Relaxed structures: amorphous Si59B16P14Li11 oxide

A learned potential made each cell by melting and quenching, and DFT then relaxed it at 0 K.

A cell of the glass, with its volume free (B5Li4O64P5Si21), relaxed in r2SCAN+rVV10:
99
Lattice="11.1823 0 0 0 11.1823 0 0 0 11.1823" pbc="T T T"
O 3.932 1.097 0.316
Si 10.195 6.742 0.49
O 11.02 5.366 0.644
B 7.625 2.215 0.724
O 3.426 9.747 0.738
O 6.29 2.02 0.835
Si 4.725 2.398 0.86
O 8.682 6.537 1.187
O 7.852 10.058 1.242
O 10.884 7.909 1.386
O 8.426 1.465 1.562
Si 8.052 0.061 2.332
O 4.425 2.923 2.337
Si 3.374 9.708 2.381
P 8.126 6.85 2.616
O 6.898 7.655 2.629
Li 5.044 7.239 2.821
O 4.787 10.496 2.795
O 2.188 10.788 2.777
O 3.372 8.244 2.945
Si 10.922 7.686 2.991
O 4.493 5.498 3.166
Li 2.759 6.46 3.207
O 7.899 5.47 3.287
O 0.69 6.442 3.322
O 9.253 10.763 3.27
O 6.823 0.327 3.401
O 9.314 7.473 3.407
Si 4.765 4 3.548
O 0.09 9.041 3.764
B 5.582 10.972 3.758
O 1.927 2.089 3.878
Si 1.75 0.499 4.043
O 6.294 3.664 4.124
Si 10.394 10.28 4.277
O 0.204 0.324 4.476
O 1.644 4.626 4.525
O 10.429 4.98 4.536
B 0.573 5.597 4.514
Si 7.562 4.542 4.576
O 3.941 3.429 4.828
O 8.703 3.385 4.751
Si 2.35 3.257 4.929
Li 7.462 1.598 4.973
B 10.019 3.806 5.021
O 5.245 11.022 5.101
O 2.611 11.16 5.302
O 0.74 6.569 5.637
O 9.73 9.811 5.706
O 10.716 2.992 5.861
O 7.446 5.339 5.997
Si 3.973 11.056 6.105
O 7.839 0.232 6.189
O 2.137 2.712 6.483
P 8.765 10.421 6.748
B 0.12 3.418 7.029
P 1.288 6.085 6.99
O 3.728 9.729 7.044
O 4.119 1.115 7.139
O 0.609 4.691 7.178
O 2.74 6.046 7.168
O 8.114 9.179 7.41
Si 7.798 5.796 7.526
Si 2.99 2.11 7.736
O 9.287 6.417 7.651
O 9.681 10.996 7.862
O 6.823 7.012 7.984
O 11.107 2.636 8.105
O 0.558 6.984 8.062
O 5.746 9.462 8.292
O 3.74 3.305 8.53
Si 7.053 8.516 8.47
P 4.19 9.351 8.48
O 8.473 2.033 8.62
O 7.808 4.571 8.579
O 2.005 1.431 8.837
Si 10.411 6.395 8.82
O 3.738 8.073 8.991
Li 3.29 6.254 9.081
Si 9.284 0.736 9.162
O 6.024 2.893 9.281
O 5.055 5.288 9.27
Si 0.613 2.047 9.438
Si 7.643 3.191 9.373
O 10.636 4.923 9.416
O 3.798 10.554 9.405
P 4.797 3.872 9.501
O 10.686 0.955 9.926
O 7.489 8.688 10.027
O 10.028 7.282 10.142
O 8.227 11.159 10.102
O 2.01 5.461 10.185
Si 0.69 4.732 10.54
O 0.822 3.09 10.639
O 8.111 3.084 10.944
Si 7.34 10.066 10.892
O 4.362 3.575 10.964
O 5.807 10.506 10.959
Si 4.223 10.77 10.99

A cell of the glass, with its volume free (B6Li3O63P5Si20), relaxed in r2SCAN+rVV10:
97
Lattice="11.0939 0 0 0 11.0939 0 0 0 11.0939" pbc="T T T"
O 2.593 0.793 0.228
O 9.317 2.097 0.163
O 9.313 9.812 0.167
O 0.733 2.368 0.275
O 5.077 0.874 0.403
P 2.301 2.489 0.407
O 6.582 9.48 0.355
Si 10.458 3.175 0.508
B 9.898 8.492 0.585
P 3.831 0.038 0.696
Si 8.032 9.459 1.075
O 0.013 8.55 1.316
O 8.717 8.047 1.517
O 2.629 2.827 1.818
O 10.297 3.761 1.993
O 1.978 6.883 1.995
O 3.823 10.853 2.172
B 3.286 6.816 2.423
Si 1.069 8.193 2.434
O 7.863 10.402 2.433
O 3.806 5.531 2.541
O 4.092 7.902 2.607
Li 2.135 4.401 2.73
O 5.684 3.659 2.81
O 2.08 9.37 2.813
O 6.209 1.022 3.02
Si 9.21 4.063 3.147
O 8.342 5.42 3.091
Si 3.731 9.429 3.141
O 8.177 2.8 3.17
O 5.612 9.662 3.21
Li 9.348 7.581 3.333
P 6.678 10.679 3.374
Si 6.617 2.538 3.502
Si 4.934 4.928 3.539
O 0.244 7.823 3.839
O 5.981 6.052 4
O 10.153 4.292 4.439
Si 7.55 6.01 4.453
O 10.725 1.806 4.587
O 1.66 3.642 4.556
O 2.244 6.573 4.732
O 3.701 9.723 4.74
O 4.194 4.314 4.84
O 7.283 10.743 4.792
O 8.251 7.348 4.867
O 6.379 2.532 5.092
Si 0.133 3.288 5.051
P 1.05 7.327 5.2
B 10.958 0.842 5.539
Si 2.99 3.569 5.555
O 7.624 4.822 5.604
O 1.136 0.466 5.784
O 3.3 1.982 5.826
O 1.558 8.686 5.902
O 0.011 6.735 6.068
B 7.005 10.352 6.117
Si 7.159 3.41 6.208
Si 3.04 9.316 6.151
O 9.944 0.34 6.303
Li 9.383 7.399 6.411
O 6.292 9.246 6.367
Si 2.36 0.975 6.712
O 8.435 2.523 6.66
O 0.141 3.291 6.661
O 2.578 4.186 7.005
O 3.981 8.302 7.006
O 7.486 0.056 7.097
O 3.073 10.672 7.081
Si 8.789 1.029 7.179
O 6.132 3.608 7.438
Si 5.476 8.527 7.566
Si 1.353 3.418 7.76
O 1.811 1.853 7.981
O 6.083 7.082 7.996
O 8.992 8.025 8.198
O 9.203 1.142 8.743
O 10.035 5.862 8.797
O 5.527 9.463 8.923
Si 6.254 3.572 9.038
O 0.709 4.251 8.951
P 9.23 7.113 9.33
O 7.798 3.263 9.457
B 10.716 4.867 9.467
Si 6.268 6.5 9.502
O 5.788 4.981 9.645
O 5.389 2.346 9.663
O 7.855 6.575 9.915
Si 8.418 1.84 9.963
O 2.898 3.172 10.359
O 7.151 0.952 10.482
B 5.873 1.403 10.492
O 5.345 7.407 10.504
O 10.048 7.578 10.531
Si 5.39 9.026 10.478
O 10.269 4.493 10.688
O 3.999 9.788 11.017

A cell of the glass, with its volume free (B6Li5O66P5Si21), relaxed in r2SCAN+rVV10:
103
Lattice="11.2587 0 0 0 11.2587 0 0 0 11.2587" pbc="T T T"
O 6.712 0.714 0.045
Li 6.666 7.703 0.243
O 1.901 2.223 0.323
O 1.97 10.872 0.44
Si 0.784 7.024 0.649
O 9.829 1.208 0.741
Si 5.267 0.44 0.768
O 4.045 4.958 0.797
Si 0.725 9.98 0.96
Si 9.837 2.794 1.081
O 7.397 6.319 1.136
Li 8.907 7.649 1.115
O 7.686 9.149 1.142
O 10.586 6.77 1.227
O 1.26 8.506 1.192
O 1.903 5.955 1.256
O 5.263 10.164 1.325
B 2.78 4.977 1.419
O 11.229 3.288 1.738
Si 1.469 2.706 1.81
O 8.527 3.14 1.921
O 5.119 1.399 2.075
Si 6.636 9.718 2.169
O 2.508 3.881 2.265
B 7.505 6.011 2.386
O 0.119 10.55 2.355
O 1.511 1.443 2.82
O 7.013 11.094 3.013
O 6.997 4.893 3.055
Li 10.277 6.616 3.082
Si 7.79 3.533 3.304
O 8.24 6.889 3.3
O 6.235 8.617 3.324
Si 0.293 0.508 3.374
Si 6.019 1.051 3.398
O 10.272 1.533 3.51
O 6.794 2.387 3.814
Si 7.275 7.803 4.258
Li 2.815 3.52 4.432
O 8.966 3.669 4.431
O 0.343 3.634 4.469
Si 10.244 2.726 4.63
O 11.24 6.139 4.553
O 5.081 0.608 4.652
O 0.402 11.158 4.876
O 2.887 1.793 5.104
O 8.233 8.822 5.06
P 0.716 5.025 5.172
O 6.405 6.852 5.245
O 2.18 5.022 5.355
P 4.115 1.244 5.724
O 10.351 1.95 6.046
Si 10.771 0.38 6.149
O 4.907 2.6 6.152
O 6.57 4.362 6.211
O 9.403 10.827 6.359
Si 8.722 9.366 6.492
O 11.202 4.739 6.597
Si 6.344 5.946 6.561
O 7.329 1.987 6.785
O 4.004 0.308 6.869
P 6.258 2.962 6.854
O 9.94 8.456 7.001
O 4.938 6.076 7.335
O 0.577 0.306 7.4
O 7.586 6.407 7.499
O 7.41 9.369 7.463
Li 2.608 10.837 7.724
O 0.627 7.601 8.011
B 10.557 7.725 7.971
O 0.804 2.895 8.14
P 0.125 4.29 8.059
O 5.737 3.331 8.311
O 9.902 4.056 8.463
O 5.043 8.36 8.536
Si 0.683 1.346 8.645
O 2.75 6.944 8.646
Si 4.311 6.882 8.6
O 0.895 5.269 8.848
Si 6.51 9.029 8.76
O 9.764 7.085 8.9
Si 8.214 6.707 8.957
B 1.358 6.842 8.999
O 2.065 0.857 9.345
B 6.386 3.345 9.52
O 10.677 1.149 9.591
O 7.685 2.922 9.608
O 7.336 7.898 9.644
O 6.307 10.33 9.681
Si 8.889 3.992 9.76
O 3.307 4.101 9.775
O 8.114 5.392 9.859
O 4.877 6.126 9.994
O 8.533 11.038 10.067
O 1.031 7.122 10.329
B 7.209 11.108 10.37
P 4.378 4.719 10.545
O 5.722 3.866 10.611
Si 9.929 0.232 10.72
Si 2.529 0.895 10.92
O 4.126 0.822 10.956
O 9.834 3.647 10.974
O 10.798 10.176 11.098

A cell of the glass, with its volume free (B5Li4O64P5Si21), relaxed in r2SCAN+rVV10:
99
Lattice="11.2935 0 0 0 11.2935 0 0 0 11.2935" pbc="T T T"
Si 3.109 5.05 0.02
Si 0.394 10.292 0.141
Si 5.041 7.254 0.194
O 1.795 11.1 0.245
O 7.884 3.807 0.319
O 1.559 4.74 0.382
O 3.721 6.433 0.603
B 7.728 9.762 0.674
O 4.115 4 0.785
O 0.153 2.572 0.928
P 4.029 2.475 1.144
O 8.077 8.505 1.118
O 8.38 10.845 1.192
O 6.219 7.009 1.256
B 7.594 7.228 1.283
O 5.314 1.838 1.373
O 8.413 6.184 1.6
O 10.947 10.284 1.581
Si 8.189 4.58 1.741
Si 9.622 10.95 2.224
O 2.994 2.378 2.34
Si 10.592 2.643 2.319
O 9.514 3.838 2.261
O 9.927 1.199 2.591
O 7.042 4.409 2.872
O 0.244 3.122 3.528
O 2.007 7.732 3.459
O 0.039 5.93 3.612
Li 3.341 6.555 3.561
O 9.118 10.154 3.576
Si 3.213 3.202 3.736
O 4.77 3.543 3.719
O 2.339 4.579 3.716
Si 6.348 3.538 4.014
O 7.13 2.098 4.123
Si 0.724 4.549 4.125
Si 0.699 7.362 4.183
O 10.927 8.661 4.151
P 9.547 9.104 4.645
O 8.598 7.998 4.891
O 2.749 2.328 5.01
O 4.164 6.563 5.178
B 7.155 1.443 5.329
O 6.366 4.071 5.584
O 8.274 0.784 5.74
O 0.523 4.487 5.719
O 0.68 7.104 5.833
O 9.725 9.956 5.974
O 6.06 1.56 6.172
Li 8.781 6.669 6.244
B 2.872 2.628 6.344
P 4.054 7.435 6.367
O 3.042 8.511 6.507
O 5.491 8.1 6.573
Si 5.626 3.06 6.652
Si 0.276 5.766 6.724
O 4.035 3.174 6.825
Si 8.565 10.85 6.756
Li 1.271 8.749 6.853
O 7.198 10.012 6.863
O 1.838 2.392 7.175
O 10.091 5.865 7.281
Si 6.275 8.979 7.647
O 3.975 6.485 7.663
O 1.466 5.564 7.829
O 6.289 3.29 8.103
O 6.828 5.575 8.234
O 8.991 11.235 8.259
O 11.09 1.348 8.37
O 7.314 7.947 8.42
B 7.162 4.241 8.465
O 0.407 8.802 8.492
Si 1.289 1.914 8.591
Si 2.725 6.138 8.634
O 5.38 9.625 8.809
O 8.348 3.955 9.024
O 2.29 0.755 9.133
Li 9.878 5.855 9.213
Si 9.971 0.675 9.322
P 7.075 6.695 9.299
O 2.283 7.47 9.487
O 1.164 3.047 9.736
O 3.295 5.048 9.708
P 0.748 7.94 9.664
O 11.237 6.741 9.975
O 5.696 6.814 10.015
O 9.183 1.801 10.212
O 8.212 6.455 10.192
Si 8.911 3.386 10.423
Si 5.312 9.918 10.402
O 10.658 10.96 10.37
Si 2.892 0.518 10.607
O 10.312 4.209 10.617
O 4.356 11.184 10.554
O 0.812 8.805 10.986
O 6.82 10.011 10.967
Si 0.494 3.67 11.063
O 3.152 1.989 11.252
O 4.582 8.767 11.272

A cell of the glass, with its volume free (B6Li3O65P5Si21), relaxed in r2SCAN+rVV10:
100
Lattice="10.8263 0 0 0 10.8263 0 0 0 10.8263" pbc="T T T"
Si 7.464 2.776 0.067
O 9.102 3.076 0.167
O 0.137 1.382 0.307
O 7.233 4.527 0.292
O 0.93 6.219 0.297
O 4.093 2.135 0.388
O 3.178 10.605 0.365
Si 8.395 5.627 0.5
O 7.863 7.179 0.504
O 0.839 3.86 0.713
O 7.798 9.569 0.698
O 4.04 7.462 0.814
B 1.462 5.046 0.866
P 3.423 1.04 1.187
B 8.075 8.33 1.224
O 6.829 2.171 1.512
O 0.701 10.079 1.522
P 0.583 0.699 1.588
O 2.648 5.237 1.57
O 2.063 1.476 1.785
O 9.288 5.39 1.861
Si 3.41 6.62 2.075
O 4.3 0.678 2.396
O 8.518 8.243 2.533
O 10.604 1.274 2.779
P 6.606 2.854 2.865
O 5.4 3.688 2.92
O 2.346 7.389 3.027
O 4.643 6.306 3.091
O 7.982 3.497 3.167
Si 8.504 5.03 3.215
O 7.176 5.916 3.158
O 7.769 10.393 3.761
Li 3.806 3.697 3.856
Si 5.968 6.596 3.945
Si 7.854 8.797 3.895
O 2.472 10.333 3.895
Si 3.734 0.505 3.974
O 6.54 1.769 3.975
O 6.349 8.17 4.045
Si 10.595 1.179 4.441
O 3.276 1.936 4.512
O 0.472 6.212 4.464
O 9.259 5.139 4.603
Si 1.873 7.015 4.551
Si 7.661 0.842 4.718
O 4.884 10.544 4.804
O 9.087 1.541 4.903
O 0.841 2.168 4.992
O 0.101 10.501 4.958
O 2.201 4.015 5.095
B 10.17 5.984 5.166
O 8.693 8.487 5.24
Si 1.596 9.928 5.208
O 3.009 6.212 5.343
B 2.133 2.626 5.377
O 1.544 8.355 5.378
O 6.086 6.032 5.501
O 4.425 4.248 5.655
B 3.007 4.876 5.865
O 7.022 0.448 6.169
P 5.711 4.745 6.312
Si 5.525 10.603 6.288
O 6.761 3.71 6.431
O 9.848 6.53 6.383
O 2.376 10.526 6.511
Si 9.111 7.927 6.706
O 2.414 2.314 6.781
O 5.588 9.159 7.013
O 4.7 0.914 7.108
Si 3.049 0.963 7.291
O 2.744 4.864 7.307
O 10.166 8.882 7.506
Li 6.501 2.255 7.685
O 5.295 5.25 7.742
O 7.781 7.799 7.654
Li 0.946 4.21 7.899
Si 6.493 8.586 8.267
Si 3.83 4.962 8.467
O 0.659 6.013 8.609
O 2.967 0.684 8.88
O 0.2 3.057 9.049
Si 10.492 9.226 9.057
O 6.905 9.932 9.051
O 5.688 7.649 9.325
O 1.11 9.847 9.323
O 3.839 3.593 9.362
O 3.453 8.827 9.429
O 3.561 6.158 9.493
O 9.43 10.258 9.608
Si 2.62 10.163 9.68
O 6.016 2.827 9.878
P 0.006 6.38 9.863
Si 4.218 7.528 10.015
O 10.397 7.868 9.967
B 4.7 2.876 10.125
O 9.511 5.6 10.107
Si 7.944 10.481 10.177
O 7.702 1.211 10.277
Si 10.659 2.935 10.546

A cell of the glass, with its volume free (B5Li4O64P5Si21), relaxed in r2SCAN+rVV10:
99
Lattice="11.3233 0 0 0 11.3233 0 0 0 11.3233" pbc="T T T"
Si 7.487 8.693 0.062
O 2.702 0.374 0.325
O 3.928 9.428 0.369
O 0.385 10.303 0.526
O 8.047 7.36 0.767
O 5.258 0.402 0.945
O 2.69 5.382 0.911
Li 0.747 5.581 1.042
Si 6.803 11.295 1.024
Si 3.884 10.889 1.081
O 10.303 5.467 1.238
O 6.857 9.682 1.178
P 9.036 4.732 1.285
B 7.497 6.748 1.849
O 9.142 3.355 1.986
O 7.888 5.43 2.08
Si 0.122 10.486 2.11
B 2.979 4.983 2.154
O 7.547 0.622 2.297
O 9.853 10.511 2.343
O 0.96 0.501 2.599
O 4.292 4.754 2.606
O 6.518 7.297 2.587
O 3.497 10.761 2.656
O 1.89 4.816 3.003
O 1.084 9.528 3.081
Si 8.813 0.124 3.166
Si 2.062 10.852 3.389
Si 9.613 3.055 3.542
O 9.353 7.654 3.525
O 9.619 1.45 3.613
O 10.972 3.836 3.808
O 5.936 3.422 3.977
P 4.801 4.506 4.088
Si 5.944 7.357 4.105
O 1.73 2.407 4.204
Si 1.231 3.943 4.202
O 4.88 8.419 4.434
O 8.239 10.55 4.41
O 8.495 3.65 4.542
O 5.567 5.793 4.494
O 2.333 0.012 4.921
P 8.834 7.821 4.876
O 3.741 4.109 5.005
Si 7.098 3.045 5.091
O 7.343 7.564 5.074
O 7.269 1.46 5.222
Si 1.491 1.353 5.403
Li 4.577 9.787 5.526
O 11.29 0.83 5.561
O 1.275 4.51 5.727
Si 7.742 0.015 5.768
O 9.569 8.109 6.103
O 6.396 10.65 6.39
O 6.743 3.699 6.49
O 9.019 11.286 6.734
O 1.905 2.143 6.773
Si 10.642 0.183 6.927
Si 1.828 3.758 7.065
O 4.067 10.676 7.189
O 0.181 10.266 7.422
Li 11.023 8.365 7.453
P 5.418 11.251 7.569
O 3.194 4.198 7.748
O 4.811 6.213 7.722
B 6.09 6.699 7.694
O 6.256 8.062 7.699
O 5.651 1.355 7.76
O 7.177 5.879 7.787
Li 2.143 10.301 7.843
O 10.675 1.495 7.924
Si 6.928 4.262 7.976
O 0.701 4.179 8.213
O 0.557 6.748 8.299
Si 4.273 4.969 8.639
O 8.246 3.662 8.693
O 5.942 10.414 8.832
O 5.611 4.069 8.891
Si 5.656 8.817 8.991
P 0.421 5.484 9.05
O 4.085 8.522 9.184
Si 10.661 1.344 9.51
O 10.249 5.258 9.483
O 9.695 0.116 9.854
Si 9.295 3.992 9.853
O 2.032 9.842 9.904
O 0.806 0.93 10.04
O 3.686 5.464 10.033
O 10.204 2.721 10.221
O 6.384 8.244 10.308
O 1.239 5.368 10.362
Si 3.119 8.713 10.461
B 8.659 10.887 10.497
O 8.654 9.519 10.619
B 2.637 5.924 10.845
O 2.461 7.351 10.933
Si 1.448 11.042 10.861
O 7.673 0.364 11.032
O 8.451 4.414 11.199
